Relaxed structures from a DFT study of Ni on Si's site at the Frank partial of interstitial type in Si (Fd-3m)

They can include metastable forms and reference structures, such as a clean host or a free molecule. Learned potentials proposed many of the starting structures, and made any amorphous part.

The defect in the dipole's cell (NiSi623, charge -2), relaxed in r2SCAN:
624
Lattice="20.0514 -20.3168 -0.0005 20.2121 20.3168 -0.0013 0 0 15.3992" pbc="T T T"
Si 25.352 -12.393 0.021
Si 18.635 -9.754 0.023
Si 14.101 -9.147 0.014
Si 20.887 -9.011 0.041
Si 14.134 -6.755 0.049
Si 30.059 3.903 0.018
Si 30.054 6.411 0.027
Si 25.578 6.755 0.046
Si 18.809 9.025 0.037
Si 25.604 9.148 0.007
Si 21.061 9.767 0.018
Si 14.336 12.411 0.017
Si 25.37 -10.049 0.056
Si 27.655 -9.518 0.098
Si 27.656 -7.136 0.108
Si 20.916 -6.66 0.078
Si 29.919 -6.55 0.115
Si 23.195 -5.976 0.094
Si 16.365 -5.885 0.07
Si 29.941 -4.153 0.144
Si 23.241 -3.603 0.13
Si 16.386 -3.506 0.119
Si 25.525 -2.896 0.148
Si 11.807 -2.801 0.124
Si 18.661 -2.732 0.125
Si 21.045 2.746 0.124
Si 27.901 2.755 0.114
Si 23.325 3.515 0.114
Si 16.458 3.612 0.137
Si 23.342 5.894 0.066
Si 16.502 5.987 0.097
Si 9.776 6.563 0.13
Si 18.783 6.673 0.076
Si 12.041 7.148 0.116
Si 12.04 9.531 0.096
Si 14.325 10.066 0.055
Si 25.5 -0.485 0.246
Si 18.716 -0.362 0.189
Si 20.991 0.375 0.184
Si 14.171 2.903 0.167
Si 9.757 4.166 0.177
Si 27.758 0.283 0.338
Si 14.181 0.485 0.281
Si 11.922 -0.288 0.428
Ni 31.089 1.514 1.256
Si 8.3 -1.345 1.477
Si 6.013 -1.143 1.603
Si 35.758 -1.873 1.741
Si 33.631 -1.015 1.655
Si 5.945 1.119 1.66
Si 33.26 1.277 1.687
Si 3.833 1.951 1.742
Si 37.776 1.987 1.732
Si 22.083 18.345 1.734
Si 19.717 -19.144 1.751
Si 17.548 -15.987 1.845
Si 6.408 -4.786 1.843
Si 8.522 -3.641 1.845
Si 22.139 16.001 1.837
Si 19.935 19.161 1.751
Si 24.112 -16.065 1.873
Si 19.746 -15.199 1.86
Si 26.439 -13.254 1.945
Si 13.081 -13.148 1.897
Si 19.744 -12.865 1.904
Si 15.263 -12.197 1.905
Si 21.983 -12.139 1.923
Si 15.265 -9.843 1.936
Si 10.801 -9.571 1.899
Si 10.874 -7.197 1.892
Si 33.314 -4.715 1.893
Si 35.597 -4.192 1.867
Si 6.358 4.737 1.9
Si 33.354 4.856 1.874
Si 28.848 7.161 1.895
Si 22.213 9.023 1.945
Si 28.913 9.544 1.89
Si 24.446 9.868 1.926
Si 17.711 12.163 1.916
Si 24.457 12.229 1.888
Si 19.95 12.885 1.897
Si 26.644 13.2 1.87
Si 13.249 13.274 1.942
Si 19.94 15.218 1.853
Si 28.739 -10.438 2.026
Si 22.009 -9.801 1.962
Si 24.289 -9.172 1.983
Si 17.495 -9.002 1.953
Si 30.999 -7.486 2.026
Si 24.32 -6.804 2.014
Si 17.516 -6.641 1.991
Si 26.606 -6.176 2.035
Si 12.978 -6.011 1.976
Si 19.779 -5.876 2.007
Si 12.979 -3.581 2.038
Si 19.814 -3.513 2.046
Si 24.482 2.726 2.044
Si 19.891 3.53 2.044
Si 26.744 3.573 2.027
Si 31.359 3.585 2.002
Si 19.926 5.894 2.004
Si 26.734 6.001 1.97
Si 13.111 6.214 2.044
Si 22.191 6.66 1.985
Si 15.392 6.834 2.018
Si 8.692 7.499 2.039
Si 15.415 9.197 1.981
Si 17.692 9.826 1.958
Si 10.955 10.45 2.024
Si 26.662 -3.757 2.061
Si 28.952 -3.081 2.091
Si 22.102 -2.791 2.058
Si 15.232 -2.721 2.051
Si 22.133 -0.416 2.116
Si 17.576 0.43 2.121
Si 17.603 2.805 2.064
Si 10.793 3.158 2.137
Si 13.072 3.807 2.082
Si 15.312 -0.329 2.178
Si 24.4 0.334 2.159
Si 28.926 -0.586 2.292
Si 10.878 0.721 2.429
Si 30.995 0.312 3.152
Si 8.825 -0.071 3.338
Si 34.576 1.959 3.513
Si 5.036 -1.939 3.55
Si 32.48 -1.537 3.589
Si 2.88 -1.166 3.649
Si 36.743 1.187 3.63
Si 7.147 1.591 3.58
Si 20.739 -18.343 3.68
Si 36.824 -1.125 3.653
Si 2.828 1.149 3.666
Si 18.911 18.363 3.674
Si 20.823 -16 3.78
Si 23.041 -15.264 3.8
Si 16.476 -15.209 3.786
Si 16.422 -12.886 3.824
Si 23.072 -12.949 3.844
Si 18.638 -12.088 3.835
Si 11.95 -10.206 3.832
Si 9.722 -6.544 3.807
Si 5.2 -4.23 3.757
Si 9.749 -4.155 3.793
Si 32.235 -3.839 3.812
Si 7.442 3.877 3.822
Si 29.991 4.18 3.819
Si 34.527 4.25 3.788
Si 29.997 6.568 3.825
Si 32.107 7.752 3.819
Si 27.762 10.216 3.815
Si 21.067 12.109 3.824
Si 27.818 12.584 3.796
Si 23.286 12.907 3.809
Si 16.616 12.978 3.832
Si 23.24 15.232 3.767
Si 16.635 15.297 3.783
Si 18.858 16.018 3.771
Si 25.353 -12.392 3.87
Si 25.371 -10.047 3.906
Si 18.643 -9.746 3.874
Si 27.656 -9.515 3.946
Si 14.104 -9.137 3.864
Si 20.894 -9.004 3.891
Si 14.133 -6.747 3.899
Si 20.923 -6.652 3.927
Si 23.204 -5.967 3.943
Si 16.366 -5.882 3.92
Si 23.342 5.897 3.913
Si 16.502 5.987 3.946
Si 18.783 6.673 3.925
Si 25.577 6.759 3.888
Si 18.809 9.025 3.886
Si 25.604 9.151 3.852
Si 12.04 9.531 3.945
Si 21.062 9.767 3.866
Si 14.325 10.064 3.904
Si 14.338 12.409 3.863
Si 27.655 -7.131 3.956
Si 29.916 -6.541 3.96
Si 29.929 -4.139 3.993
Si 23.254 -3.592 3.977
Si 16.386 -3.504 3.969
Si 25.545 -2.887 3.996
Si 11.807 -2.801 3.973
Si 18.662 -2.731 3.975
Si 18.717 -0.36 4.038
Si 20.992 0.376 4.031
Si 21.045 2.747 3.971
Si 27.927 2.817 3.963
Si 14.17 2.903 4.016
Si 23.324 3.517 3.958
Si 16.457 3.611 3.986
Si 9.756 4.166 4.027
Si 9.776 6.563 3.98
Si 12.041 7.149 3.966
Si 25.572 -0.472 4.092
Si 14.179 0.484 4.131
Si 27.85 0.31 4.209
Si 11.92 -0.288 4.278
Si 8.299 -1.344 5.327
Si 31.438 1.414 5.275
Si 6.011 -1.145 5.454
Si 33.726 -1.079 5.502
Si 5.943 1.117 5.51
Si 33.711 1.186 5.478
Si 19.712 -19.143 5.595
Si 35.83 -1.93 5.58
Si 3.832 1.951 5.592
Si 37.772 1.99 5.571
Si 22.079 18.345 5.582
Si 19.93 19.16 5.597
Si 24.112 -16.065 5.723
Si 17.559 -15.985 5.703
Si 19.754 -15.2 5.715
Si 13.068 -13.176 5.738
Si 10.87 -7.188 5.746
Si 6.408 -4.786 5.691
Si 33.329 -4.713 5.734
Si 35.626 -4.232 5.715
Si 8.522 -3.641 5.695
Si 31.202 3.683 5.731
Si 33.308 4.818 5.708
Si 28.9 9.574 5.749
Si 24.457 12.229 5.738
Si 19.952 12.883 5.745
Si 26.645 13.2 5.719
Si 19.942 15.216 5.7
Si 22.14 16.001 5.686
Si 26.439 -13.253 5.794
Si 19.746 -12.867 5.756
Si 15.252 -12.207 5.751
Si 21.983 -12.143 5.774
Si 15.26 -9.849 5.785
Si 22.006 -9.806 5.813
Si 10.799 -9.558 5.755
Si 24.282 -9.182 5.833
Si 17.492 -9.004 5.802
Si 17.516 -6.642 5.84
Si 12.977 -6.008 5.828
Si 6.358 4.737 5.75
Si 26.729 6.023 5.821
Si 22.192 6.66 5.834
Si 28.831 7.204 5.756
Si 22.214 9.024 5.794
Si 15.416 9.197 5.83
Si 17.693 9.827 5.806
Si 24.448 9.868 5.775
Si 17.712 12.166 5.761
Si 13.252 13.274 5.784
Si 28.74 -10.436 5.874
Si 31 -7.481 5.872
Si 24.308 -6.818 5.865
Si 26.588 -6.201 5.887
Si 19.78 -5.876 5.855
Si 26.627 -3.794 5.917
Si 12.977 -3.578 5.889
Si 19.817 -3.512 5.893
Si 22.107 -2.788 5.905
Si 15.232 -2.72 5.901
Si 24.482 2.736 5.887
Si 17.603 2.805 5.913
Si 19.892 3.531 5.892
Si 26.738 3.593 5.873
Si 13.072 3.806 5.932
Si 19.927 5.894 5.853
Si 13.111 6.213 5.894
Si 15.393 6.833 5.868
Si 8.692 7.5 5.888
Si 10.955 10.454 5.871
Si 28.903 -3.146 5.96
Si 22.146 -0.413 5.954
Si 15.311 -0.328 6.027
Si 24.421 0.342 5.991
Si 17.576 0.43 5.969
Si 10.792 3.158 5.987
Si 28.828 -0.708 6.226
Si 10.874 0.721 6.28
Si 30.876 0.092 7.103
Si 8.819 -0.071 7.191
Si 5.036 -1.944 7.401
Si 32.537 -1.573 7.422
Si 7.138 1.59 7.434
Si 34.665 1.965 7.432
Si 20.736 -18.345 7.53
Si 2.879 -1.168 7.499
Si 36.835 -1.133 7.508
Si 2.825 1.148 7.515
Si 36.809 1.182 7.509
Si 18.921 18.358 7.529
Si 20.826 -16.002 7.634
Si 16.46 -15.21 7.63
Si 5.204 -4.237 7.611
Si 9.746 -4.152 7.646
Si 34.503 4.254 7.625
Si 23.242 15.23 7.617
Si 16.647 15.28 7.642
Si 18.866 16.014 7.623
Si 23.043 -15.266 7.653
Si 23.072 -12.951 7.695
Si 16.417 -12.888 7.672
Si 25.353 -12.394 7.721
Si 18.633 -12.09 7.684
Si 11.947 -10.217 7.68
Si 18.639 -9.749 7.724
Si 14.1 -9.142 7.713
Si 20.89 -9.007 7.74
Si 14.131 -6.751 7.749
Si 9.721 -6.539 7.662
Si 32.249 -3.861 7.656
Si 7.44 3.876 7.672
Si 29.949 4.174 7.659
Si 29.981 6.556 7.672
Si 25.572 6.765 7.743
Si 32.101 7.739 7.662
Si 18.811 9.026 7.734
Si 25.601 9.157 7.706
Si 21.065 9.766 7.717
Si 27.755 10.231 7.677
Si 21.069 12.108 7.675
Si 14.339 12.408 7.71
Si 27.814 12.595 7.654
Si 23.288 12.906 7.66
Si 16.621 12.965 7.686
Si 25.37 -10.05 7.756
Si 27.656 -9.52 7.796
Si 27.654 -7.138 7.808
Si 20.918 -6.656 7.777
Si 29.919 -6.553 7.815
Si 23.198 -5.973 7.793
Si 16.365 -5.884 7.769
Si 23.243 -3.597 7.829
Si 16.386 -3.505 7.817
Si 11.806 -2.801 7.824
Si 18.663 -2.731 7.822
Si 21.045 2.748 7.82
Si 27.895 2.811 7.811
Si 23.323 3.519 7.807
Si 16.458 3.612 7.836
Si 23.34 5.899 7.764
Si 16.504 5.987 7.796
Si 9.775 6.562 7.829
Si 18.785 6.674 7.775
Si 12.04 7.148 7.814
Si 12.04 9.531 7.793
Si 14.325 10.063 7.751
Si 29.936 -4.157 7.851
Si 25.529 -2.893 7.851
Si 18.721 -0.36 7.882
Si 20.998 0.376 7.874
Si 14.171 2.903 7.866
Si 9.755 4.165 7.877
Si 25.524 -0.473 7.956
Si 14.179 0.485 7.98
Si 11.919 -0.288 8.128
Si 27.781 0.296 8.079
Si 31.384 1.356 9.113
Si 8.295 -1.346 9.18
Si 6.006 -1.145 9.306
Si 33.665 1.158 9.313
Si 35.839 -1.937 9.435
Si 33.73 -1.105 9.361
Si 5.93 1.117 9.365
Si 37.803 1.988 9.45
Si 22.083 18.343 9.435
Si 19.735 -19.145 9.463
Si 17.55 -15.985 9.548
Si 8.52 -3.642 9.55
Si 3.814 1.948 9.451
Si 31.18 3.641 9.548
Si 22.144 16 9.537
Si 19.936 19.158 9.453
Si 24.111 -16.069 9.575
Si 19.747 -15.201 9.562
Si 26.437 -13.256 9.645
Si 13.058 -13.194 9.582
Si 19.743 -12.868 9.605
Si 15.242 -12.216 9.599
Si 21.979 -12.145 9.623
Si 15.254 -9.857 9.635
Si 10.8 -9.564 9.604
Si 10.872 -7.193 9.596
Si 6.408 -4.792 9.551
Si 33.331 -4.726 9.585
Si 35.627 -4.239 9.564
Si 6.357 4.734 9.6
Si 33.287 4.796 9.553
Si 28.828 7.199 9.607
Si 22.215 9.024 9.648
Si 28.902 9.569 9.603
Si 24.449 9.868 9.632
Si 17.715 12.159 9.615
Si 24.457 12.229 9.593
Si 19.953 12.881 9.596
Si 26.649 13.192 9.584
Si 13.254 13.264 9.634
Si 19.946 15.214 9.552
Si 28.739 -10.441 9.725
Si 22.002 -9.81 9.662
Si 24.279 -9.186 9.683
Si 17.486 -9.01 9.652
Si 31.002 -7.492 9.725
Si 24.303 -6.823 9.715
Si 17.511 -6.647 9.69
Si 26.583 -6.208 9.736
Si 12.977 -6.01 9.678
Si 19.774 -5.88 9.705
Si 12.978 -3.58 9.739
Si 19.81 -3.516 9.744
Si 24.469 2.732 9.742
Si 19.893 3.532 9.743
Si 26.723 3.586 9.728
Si 19.928 5.896 9.705
Si 26.724 6.017 9.672
Si 13.111 6.214 9.743
Si 22.194 6.66 9.688
Si 15.393 6.833 9.717
Si 8.69 7.496 9.739
Si 15.416 9.196 9.679
Si 17.694 9.822 9.657
Si 10.955 10.446 9.722
Si 26.62 -3.803 9.766
Si 28.896 -3.159 9.809
Si 22.096 -2.792 9.757
Si 15.233 -2.721 9.75
Si 22.124 -0.416 9.809
Si 17.578 0.43 9.816
Si 17.604 2.806 9.763
Si 10.793 3.158 9.837
Si 13.072 3.807 9.781
Si 15.312 -0.328 9.875
Si 24.388 0.338 9.854
Si 28.806 -0.725 10.074
Si 10.877 0.72 10.129
Si 8.824 -0.07 11.037
Si 30.856 0.067 10.962
Si 5.031 -1.938 11.254
Si 32.528 -1.585 11.277
Si 7.144 1.591 11.278
Si 34.619 1.948 11.275
Si 20.717 -18.347 11.411
Si 2.873 -1.166 11.355
Si 36.834 -1.135 11.363
Si 2.811 1.149 11.383
Si 36.775 1.179 11.357
Si 18.92 18.358 11.383
Si 20.819 -16.003 11.483
Si 23.039 -15.268 11.502
Si 16.448 -15.218 11.476
Si 23.069 -12.953 11.545
Si 16.409 -12.895 11.519
Si 18.626 -12.095 11.533
Si 11.946 -10.226 11.53
Si 9.723 -6.548 11.515
Si 5.198 -4.23 11.462
Si 9.749 -4.158 11.497
Si 32.246 -3.873 11.505
Si 7.441 3.876 11.521
Si 29.951 4.146 11.497
Si 34.49 4.24 11.468
Si 29.987 6.531 11.514
Si 32.099 7.728 11.51
Si 27.774 10.194 11.549
Si 21.066 12.109 11.528
Si 27.824 12.57 11.517
Si 23.285 12.908 11.513
Si 16.621 12.964 11.537
Si 23.238 15.232 11.471
Si 16.649 15.278 11.492
Si 18.866 16.014 11.472
Si 25.35 -12.397 11.571
Si 25.367 -10.054 11.605
Si 18.635 -9.754 11.573
Si 27.653 -9.524 11.646
Si 14.097 -9.147 11.563
Si 20.886 -9.011 11.59
Si 14.13 -6.755 11.6
Si 20.914 -6.66 11.627
Si 23.193 -5.978 11.643
Si 16.363 -5.887 11.62
Si 23.344 5.896 11.619
Si 16.502 5.988 11.646
Si 18.783 6.674 11.627
Si 25.582 6.757 11.602
Si 18.809 9.027 11.588
Si 25.607 9.148 11.562
Si 12.04 9.529 11.645
Si 21.062 9.766 11.569
Si 14.326 10.06 11.602
Si 14.341 12.403 11.561
Si 27.651 -7.144 11.658
Si 29.916 -6.561 11.663
Si 29.932 -4.168 11.699
Si 23.237 -3.603 11.678
Si 16.384 -3.508 11.668
Si 25.521 -2.901 11.7
Si 11.808 -2.802 11.674
Si 18.66 -2.733 11.674
Si 18.711 -0.362 11.735
Si 20.983 0.375 11.727
Si 21.043 2.747 11.673
Si 27.891 2.794 11.658
Si 14.171 2.904 11.716
Si 23.321 3.517 11.664
Si 16.459 3.612 11.686
Si 9.756 4.165 11.727
Si 9.776 6.562 11.679
Si 12.041 7.147 11.665
Si 25.509 -0.483 11.803
Si 14.182 0.485 11.829
Si 27.764 0.277 11.929
Si 11.922 -0.289 11.977
Si 8.301 -1.344 13.026
Si 31.331 1.288 12.979
Si 6.013 -1.143 13.153
Si 33.719 -1.107 13.218
Si 5.947 1.119 13.211
Si 33.62 1.155 13.172
Si 19.673 -19.143 13.333
Si 35.829 -1.935 13.286
Si 3.836 1.951 13.296
Si 37.717 1.982 13.33
Si 22.073 18.348 13.29
Si 19.922 19.161 13.311
Si 24.112 -16.066 13.424
Si 17.54 -15.99 13.396
Si 19.74 -15.206 13.411
Si 13.056 -13.205 13.43
Si 15.238 -12.221 13.448
Si 10.874 -7.204 13.449
Si 6.408 -4.785 13.394
Si 33.334 -4.732 13.431
Si 35.627 -4.237 13.41
Si 8.522 -3.641 13.397
Si 31.191 3.583 13.374
Si 33.28 4.783 13.399
Si 24.456 12.228 13.441
Si 19.949 12.885 13.448
Si 26.644 13.201 13.425
Si 19.937 15.218 13.407
Si 22.136 16.003 13.389
Si 26.438 -13.254 13.495
Si 19.737 -12.873 13.454
Si 21.975 -12.149 13.473
Si 15.254 -9.861 13.484
Si 21.999 -9.814 13.511
Si 10.801 -9.58 13.458
Si 24.275 -9.19 13.532
Si 17.486 -9.012 13.501
Si 17.511 -6.649 13.54
Si 12.977 -6.013 13.529
Si 6.358 4.736 13.45
Si 26.738 5.999 13.531
Si 22.192 6.659 13.538
Si 28.877 7.111 13.496
Si 22.213 9.023 13.497
Si 15.415 9.198 13.532
Si 28.924 9.509 13.481
Si 17.691 9.828 13.511
Si 24.447 9.867 13.48
Si 17.71 12.167 13.472
Si 13.255 13.261 13.484
Si 28.739 -10.439 13.575
Si 31.002 -7.489 13.576
Si 24.298 -6.829 13.564
Si 26.577 -6.215 13.586
Si 19.774 -5.881 13.556
Si 26.612 -3.815 13.613
Si 12.978 -3.582 13.589
Si 19.811 -3.518 13.595
Si 28.883 -3.171 13.648
Si 22.097 -2.793 13.608
Si 15.232 -2.722 13.601
Si 24.474 2.725 13.594
Si 17.603 2.805 13.614
Si 19.892 3.53 13.595
Si 26.736 3.572 13.584
Si 13.073 3.807 13.631
Si 19.927 5.894 13.555
Si 13.111 6.214 13.594
Si 15.393 6.834 13.568
Si 8.691 7.498 13.589
Si 10.955 10.448 13.573
Si 22.117 -0.417 13.658
Si 15.312 -0.329 13.727
Si 24.378 0.334 13.701
Si 17.576 0.429 13.67
Si 10.793 3.158 13.687
Si 28.817 -0.748 13.893
Si 10.879 0.721 13.978
Si 8.827 -0.071 14.888
Si 30.801 0.042 14.882
Si 5.037 -1.939 15.1
Si 32.491 -1.587 15.112
Si 7.15 1.591 15.13
Si 20.74 -18.344 15.235
Si 2.881 -1.166 15.2
Si 36.808 -1.131 15.222
Si 2.829 1.149 15.217
Si 34.464 1.941 15.192
Si 18.9 18.365 15.24
Si 20.821 -16 15.33
Si 16.448 -15.222 15.326
Si 5.2 -4.231 15.309
Si 9.75 -4.156 15.344
Si 32.255 -3.873 15.347
Si 36.663 1.18 15.25
Si 34.486 4.244 15.318
Si 23.239 15.232 15.317
Si 18.854 16.02 15.327
Si 23.04 -15.265 15.351
Si 16.407 -12.897 15.369
Si 23.071 -12.95 15.394
Si 18.625 -12.096 15.383
Si 11.953 -10.235 15.381
Si 9.722 -6.544 15.359
Si 7.443 3.878 15.371
Si 32.107 7.711 15.367
Si 27.76 10.215 15.376
Si 21.066 12.109 15.376
Si 27.819 12.584 15.351
Si 23.284 12.908 15.36
Si 16.614 12.979 15.394
Si 16.631 15.298 15.355
